Relaxed crystal structures

Cu2FeGeSe4 (I-42m), relaxed in r2SCAN:
{"group": "I-42m", "cell": {"a": 5.611, "c": 11.006}, "sites": [["Cu", "4d", 0, 0.5, 0.25], ["Fe", "2a", 0, 0, 0], ["Ge", "2b", 0, 0, 0.5], ["Se", "8i", 0.2519, 0.2519, 0.128]]}
